Relaxed surfaces of Mo3OsPt2 (P21/m)

Miller indices refer to the conventional cell with roughly a = 9.6 Å, b = 4.5 Å, c = 9.6 Å, beta = 118.8°. A slab's termination, or an adsorbate's site, needn't be the most stable one. Unless it was free, the lattice is the bulk crystal's, which may come from another functional.

A (101) slab (24 Mo, 8 Os and 16 Pt atoms), relaxed in r2SCAN:
48
Lattice="4.4513 0 0 0 16.5639 0 0 0 22.7701" pbc="T T F"
Pt 3.338 4.147 7.408
Pt 3.338 6.901 7.422
Pt 3.338 9.647 7.419
Pt 3.338 15.187 7.368
Os 3.338 1.393 7.502
Os 3.338 12.406 7.489
Mo 1.113 0.109 8.092
Mo 1.113 2.672 8.114
Mo 1.113 5.544 8.112
Mo 1.113 8.231 8.14
Mo 1.113 13.702 8.111
Mo 1.113 11.146 8.15
Mo 3.338 0.053 9.707
Mo 3.338 2.718 9.746
Mo 3.338 5.584 9.748
Mo 3.338 13.718 9.709
Mo 3.338 8.219 9.762
Mo 3.338 11.123 9.753
Os 1.113 6.899 10.439
Pt 1.113 1.377 10.537
Os 1.113 12.432 10.471
Pt 1.113 4.137 10.583
Pt 1.113 9.66 10.605
Pt 1.113 15.197 10.573
Pt 3.338 1.367 12.198
Pt 3.338 6.903 12.165
Pt 3.338 12.427 12.187
Pt 3.338 15.187 12.233
Os 3.338 4.132 12.299
Os 3.338 9.665 12.331
Mo 1.113 5.44 13.017
Mo 1.113 8.345 13.008
Mo 1.113 10.98 13.022
Mo 1.113 13.846 13.024
Mo 1.113 2.846 13.061
Mo 1.113 16.511 13.064
Mo 3.338 5.418 14.62
Mo 3.338 8.333 14.63
Mo 3.338 2.861 14.659
Mo 3.338 11.02 14.658
Mo 3.338 13.891 14.656
Mo 3.338 16.455 14.678
Os 1.113 4.158 15.281
Pt 1.113 9.662 15.348
Os 1.113 15.171 15.268
Pt 1.113 1.377 15.402
Pt 1.113 6.917 15.351
Pt 1.113 12.417 15.362

A (101) slab with H2O added as an adsorbate (2 H, 48 Mo, 1 O, 16 Os and 32 Pt atoms), relaxed in r2SCAN with the first 48 atoms held:
99
Lattice="8.9026 0 0 0 16.5639 0 0 0 22.7701" pbc="T T F"
Pt 3.338 15.187 6.118
Pt 7.79 15.187 6.118
Pt 3.338 4.147 6.158
Pt 7.79 4.147 6.158
Pt 3.338 6.901 6.172
Pt 7.79 6.901 6.172
Pt 3.338 9.647 6.169
Pt 7.79 9.647 6.169
Os 3.338 12.406 6.239
Os 7.79 12.406 6.239
Os 3.338 1.393 6.252
Os 7.79 1.393 6.252
Mo 1.113 0.109 6.842
Mo 5.564 0.109 6.842
Mo 1.113 2.672 6.864
Mo 5.564 2.672 6.864
Mo 1.113 5.544 6.862
Mo 5.564 5.544 6.862
Mo 1.113 8.231 6.89
Mo 5.564 8.231 6.89
Mo 1.113 11.146 6.9
Mo 5.564 11.146 6.9
Mo 1.113 13.702 6.861
Mo 5.564 13.702 6.861
Mo 3.338 0.053 8.457
Mo 7.79 0.053 8.457
Mo 3.338 2.718 8.496
Mo 7.79 2.718 8.496
Mo 3.338 5.584 8.498
Mo 7.79 5.584 8.498
Mo 3.338 8.219 8.512
Mo 7.79 8.219 8.512
Mo 3.338 11.123 8.503
Mo 7.79 11.123 8.503
Mo 3.338 13.718 8.459
Mo 7.79 13.718 8.459
Os 1.113 6.899 9.189
Os 5.564 6.899 9.189
Os 1.113 12.432 9.221
Os 5.564 12.432 9.221
Pt 1.113 1.377 9.287
Pt 5.564 1.377 9.287
Pt 1.113 4.137 9.333
Pt 5.564 4.137 9.333
Pt 1.113 15.197 9.323
Pt 5.564 15.197 9.323
Pt 1.113 9.66 9.355
Pt 5.564 9.66 9.355
Pt 3.329 1.367 10.949
Pt 7.786 1.367 10.949
Pt 3.327 6.901 10.916
Pt 7.782 6.902 10.916
Pt 3.338 12.425 10.935
Pt 7.788 12.425 10.935
Os 3.342 4.132 11.049
Os 7.8 4.132 11.046
Pt 3.342 15.186 10.981
Pt 7.791 15.186 10.981
Os 3.34 9.663 11.073
Os 7.792 9.663 11.073
Mo 5.545 2.846 11.805
Mo 1.094 2.859 11.822
Mo 1.091 5.431 11.771
Mo 5.546 5.44 11.758
Mo 1.108 8.346 11.755
Mo 5.56 8.345 11.755
Mo 1.107 10.975 11.773
Mo 5.559 10.975 11.773
Mo 1.111 13.842 11.772
Mo 5.563 13.841 11.774
Mo 1.111 16.506 11.809
Mo 5.562 16.51 11.814
Mo 3.385 2.859 13.404
Mo 7.812 2.859 13.408
Mo 3.372 5.423 13.361
Mo 7.819 5.419 13.367
Mo 3.356 8.331 13.375
Mo 7.803 8.33 13.374
Mo 3.355 11.016 13.401
Mo 7.805 11.017 13.402
Mo 3.352 13.887 13.4
Mo 7.804 13.885 13.4
Mo 3.348 16.454 13.425
Mo 7.802 16.453 13.425
Os 5.549 4.161 14.029
Os 1.124 15.169 14.015
Os 5.575 15.171 14.016
Pt 1.133 1.365 14.146
Os 1.072 4.157 14.083
Pt 1.135 6.924 14.102
Pt 5.584 6.913 14.105
Pt 1.124 9.662 14.103
Pt 5.576 9.658 14.103
Pt 1.127 12.417 14.113
Pt 5.577 12.417 14.113
Pt 5.584 1.376 14.154
O 1.534 4.119 16.343
H 2.449 4.43 16.402
H 1.567 3.179 16.57

A (101) slab with H2O added as an adsorbate (2 H, 48 Mo, 1 O, 16 Os and 32 Pt atoms), relaxed in r2SCAN with the first 48 atoms held:
99
Lattice="8.9026 0 0 0 16.5639 0 0 0 22.7701" pbc="T T F"
Pt 3.338 15.187 6.118
Pt 7.79 15.187 6.118
Pt 3.338 4.147 6.158
Pt 7.79 4.147 6.158
Pt 3.338 6.901 6.172
Pt 7.79 6.901 6.172
Pt 3.338 9.647 6.169
Pt 7.79 9.647 6.169
Os 3.338 12.406 6.239
Os 7.79 12.406 6.239
Os 3.338 1.393 6.252
Os 7.79 1.393 6.252
Mo 1.113 0.109 6.842
Mo 5.564 0.109 6.842
Mo 1.113 2.672 6.864
Mo 5.564 2.672 6.864
Mo 1.113 5.544 6.862
Mo 5.564 5.544 6.862
Mo 1.113 8.231 6.89
Mo 5.564 8.231 6.89
Mo 1.113 11.146 6.9
Mo 5.564 11.146 6.9
Mo 1.113 13.702 6.861
Mo 5.564 13.702 6.861
Mo 3.338 0.053 8.457
Mo 7.79 0.053 8.457
Mo 3.338 2.718 8.496
Mo 7.79 2.718 8.496
Mo 3.338 5.584 8.498
Mo 7.79 5.584 8.498
Mo 3.338 8.219 8.512
Mo 7.79 8.219 8.512
Mo 3.338 11.123 8.503
Mo 7.79 11.123 8.503
Mo 3.338 13.718 8.459
Mo 7.79 13.718 8.459
Os 1.113 6.899 9.189
Os 5.564 6.899 9.189
Os 1.113 12.432 9.221
Os 5.564 12.432 9.221
Pt 1.113 1.377 9.287
Pt 5.564 1.377 9.287
Pt 1.113 4.137 9.333
Pt 5.564 4.137 9.333
Pt 1.113 15.197 9.323
Pt 5.564 15.197 9.323
Pt 1.113 9.66 9.355
Pt 5.564 9.66 9.355
Pt 3.338 6.904 10.913
Pt 7.79 6.904 10.912
Pt 3.337 12.427 10.934
Pt 7.789 12.422 10.93
Pt 3.338 1.365 10.962
Pt 7.79 1.365 10.951
Os 3.338 4.132 11.044
Os 7.791 4.135 11.042
Pt 3.338 15.19 10.987
Pt 7.79 15.186 10.982
Os 3.338 9.664 11.071
Os 7.79 9.662 11.072
Mo 1.112 2.851 11.804
Mo 5.566 2.854 11.798
Mo 1.113 5.442 11.758
Mo 5.565 5.443 11.756
Mo 1.112 8.346 11.754
Mo 5.563 8.346 11.755
Mo 1.111 10.973 11.771
Mo 5.564 10.973 11.772
Mo 1.115 13.839 11.769
Mo 5.56 13.836 11.763
Mo 1.124 16.505 11.829
Mo 5.546 16.504 11.828
Mo 3.343 2.874 13.395
Mo 7.794 2.888 13.408
Mo 3.341 5.424 13.367
Mo 7.789 5.431 13.366
Mo 3.339 8.33 13.374
Mo 7.791 8.329 13.376
Mo 3.338 11.019 13.402
Mo 7.79 11.013 13.401
Mo 3.344 13.886 13.4
Mo 7.789 13.868 13.388
Mo 7.788 16.444 13.417
Mo 3.335 16.438 13.536
Os 1.119 4.166 14.024
Os 5.563 4.16 14.022
Os 1.075 15.146 14.015
Os 5.593 15.149 14.012
Pt 1.063 1.395 14.141
Pt 5.614 1.393 14.134
Pt 1.116 6.914 14.1
Pt 5.563 6.914 14.101
Pt 1.115 9.656 14.102
Pt 5.563 9.657 14.103
Pt 1.114 12.409 14.111
Pt 5.565 12.41 14.111
O 3.217 0.191 15.9
H 3.832 0.919 16.095
H 3.597 15.96 16.301

A (101) slab with NH3 added as an adsorbate (3 H, 48 Mo, 1 N, 16 Os and 32 Pt atoms), relaxed in r2SCAN with the first 48 atoms held:
100
Lattice="8.9026 0 0 0 16.5639 0 0 0 22.7701" pbc="T T F"
Pt 3.338 15.187 6.118
Pt 7.79 15.187 6.118
Pt 3.338 4.147 6.158
Pt 7.79 4.147 6.158
Pt 3.338 6.901 6.172
Pt 7.79 6.901 6.172
Pt 3.338 9.647 6.169
Pt 7.79 9.647 6.169
Os 3.338 12.406 6.239
Os 7.79 12.406 6.239
Os 3.338 1.393 6.252
Os 7.79 1.393 6.252
Mo 1.113 0.109 6.842
Mo 5.564 0.109 6.842
Mo 1.113 2.672 6.864
Mo 5.564 2.672 6.864
Mo 1.113 5.544 6.862
Mo 5.564 5.544 6.862
Mo 1.113 8.231 6.89
Mo 5.564 8.231 6.89
Mo 1.113 11.146 6.9
Mo 5.564 11.146 6.9
Mo 1.113 13.702 6.861
Mo 5.564 13.702 6.861
Mo 3.338 0.053 8.457
Mo 7.79 0.053 8.457
Mo 3.338 2.718 8.496
Mo 7.79 2.718 8.496
Mo 3.338 5.584 8.498
Mo 7.79 5.584 8.498
Mo 3.338 8.219 8.512
Mo 7.79 8.219 8.512
Mo 3.338 11.123 8.503
Mo 7.79 11.123 8.503
Mo 3.338 13.718 8.459
Mo 7.79 13.718 8.459
Os 1.113 6.899 9.189
Os 5.564 6.899 9.189
Os 1.113 12.432 9.221
Os 5.564 12.432 9.221
Pt 1.113 1.377 9.287
Pt 5.564 1.377 9.287
Pt 1.113 4.137 9.333
Pt 5.564 4.137 9.333
Pt 1.113 15.197 9.323
Pt 5.564 15.197 9.323
Pt 1.113 9.66 9.355
Pt 5.564 9.66 9.355
Pt 3.34 1.365 10.949
Pt 7.797 1.366 10.95
Pt 3.338 6.902 10.914
Pt 7.788 6.902 10.914
Pt 3.342 12.427 10.936
Pt 7.798 12.427 10.938
Os 3.338 4.132 11.046
Os 7.787 4.132 11.046
Pt 3.332 15.186 10.982
Pt 7.794 15.186 10.983
Os 3.338 9.663 11.073
Os 7.788 9.663 11.073
Mo 5.564 2.847 11.808
Mo 1.112 2.852 11.807
Mo 1.111 5.438 11.761
Mo 5.562 5.439 11.761
Mo 1.115 8.346 11.754
Mo 5.567 8.345 11.754
Mo 1.115 10.971 11.771
Mo 5.566 10.977 11.773
Mo 5.579 13.839 11.769
Mo 1.126 13.854 11.779
Mo 1.127 16.498 11.821
Mo 5.58 16.51 11.807
Mo 3.336 2.865 13.412
Mo 7.782 2.867 13.411
Mo 3.33 5.418 13.37
Mo 7.782 5.417 13.37
Mo 3.329 8.329 13.373
Mo 7.781 8.329 13.373
Mo 3.331 11.016 13.403
Mo 7.779 11.014 13.403
Mo 3.308 13.882 13.397
Mo 7.767 13.883 13.395
Mo 3.306 16.457 13.423
Mo 7.758 16.457 13.421
Os 1.106 4.162 14.027
Os 5.557 4.16 14.027
Os 5.577 15.17 14.006
Pt 1.1 1.393 14.147
Pt 5.554 1.374 14.149
Pt 1.106 6.913 14.102
Pt 5.558 6.913 14.1
Pt 1.106 9.652 14.104
Pt 5.556 9.658 14.103
Pt 1.099 12.397 14.115
Pt 5.554 12.418 14.117
Os 1.167 15.166 14.108
N 0.769 15.145 16.296
H 0.161 14.371 16.543
H 0.325 16.008 16.591
H 1.643 15.042 16.8
